Relaxed crystal structures

LaRh2Si2 (I4/mmm), relaxed in PBE:
{"group": "I4/mmm", "cell": {"a": 4.136, "c": 10.366}, "sites": [["La", "2a", 0, 0, 0], ["Rh", "4d", 0, 0.5, 0.25], ["Si", "4e", 0, 0, 0.3718]]}

LaRh2Ge2 (I4/mmm), relaxed in PBE:
{"group": "I4/mmm", "cell": {"a": 4.209, "c": 10.71}, "sites": [["La", "2a", 0, 0, 0], ["Rh", "4d", 0, 0.5, 0.25], ["Ge", "4e", 0, 0, 0.3727]]}

LaRhSn (P-62m), relaxed in PBE:
{"group": "P-62m", "cell": {"a": 7.546, "c": 4.257}, "sites": [["La", "3f", 0.5841, 0, 0], ["Sn", "3g", 0.246, 0, 0.5], ["Rh", "1a", 0, 0, 0], ["Rh", "2d", "1/3", "2/3", 0.5]]}

LaRhGa (Pnma), relaxed in PBE:
{"group": "Pnma", "cell": {"a": 7.118, "b": 4.393, "c": 8.075}, "sites": [["La", "4c", 0.0377, 0.25, 0.6862], ["Rh", "4c", 0.2705, 0.25, 0.3884], ["Ga", "4c", 0.1434, 0.25, 0.0675]]}

LaRhZn (Pnma), relaxed in PBE:
{"group": "Pnma", "cell": {"a": 7.196, "b": 4.162, "c": 8.384}, "sites": [["La", "4c", 0.0386, 0.25, 0.6877], ["Rh", "4c", 0.2582, 0.25, 0.378], ["Zn", "4c", 0.1345, 0.25, 0.0609]]}

LaRhIn (P-62m), relaxed in PBE:
{"group": "P-62m", "cell": {"a": 7.678, "c": 4.161}, "sites": [["La", "3f", 0.5875, 0, 0], ["In", "3g", 0.2464, 0, 0.5], ["Rh", "1a", 0, 0, 0], ["Rh", "2d", "1/3", "2/3", 0.5]]}

La2Rh2Sn (P4/mbm), relaxed in PBE:
{"group": "P4/mbm", "cell": {"a": 7.667, "c": 4.012}, "sites": [["La", "4h", 0.1733, 0.6733, 0.5], ["Rh", "4g", 0.3648, 0.8648, 0], ["Sn", "2a", 0, 0, 0]]}

LaMgRh (P-62m), relaxed in PBE:
{"group": "P-62m", "cell": {"a": 7.527, "c": 4.2}, "sites": [["La", "3f", 0.5846, 0, 0], ["Mg", "3g", 0.2364, 0, 0.5], ["Rh", "1a", 0, 0, 0], ["Rh", "2d", "1/3", "2/3", 0.5]]}

LaRh2Be2 (I4/mmm), relaxed in PBE:
{"group": "I4/mmm", "cell": {"a": 3.984, "c": 10.092}, "sites": [["La", "2a", 0, 0, 0], ["Be", "4d", 0, 0.5, 0.25], ["Rh", "4e", 0, 0, 0.3611]]}

LaRhZn2 (Cmcm), relaxed in PBE:
{"group": "Cmcm", "cell": {"a": 4.226, "b": 9.96, "c": 7.58}, "sites": [["La", "4c", 0, 0.0637, 0.25], ["Rh", "4c", 0, 0.793, 0.25], ["Zn", "8f", 0, 0.3474, 0.0521]]}

LaRhSi (P213), relaxed in PBE:
{"group": "P2_13", "cell": {"a": 6.41}, "sites": [["La", "4a", 0.1362, 0.1362, 0.1362], ["Rh", "4a", 0.4221, 0.4221, 0.4221], ["Si", "4a", 0.8387, 0.8387, 0.8387]]}
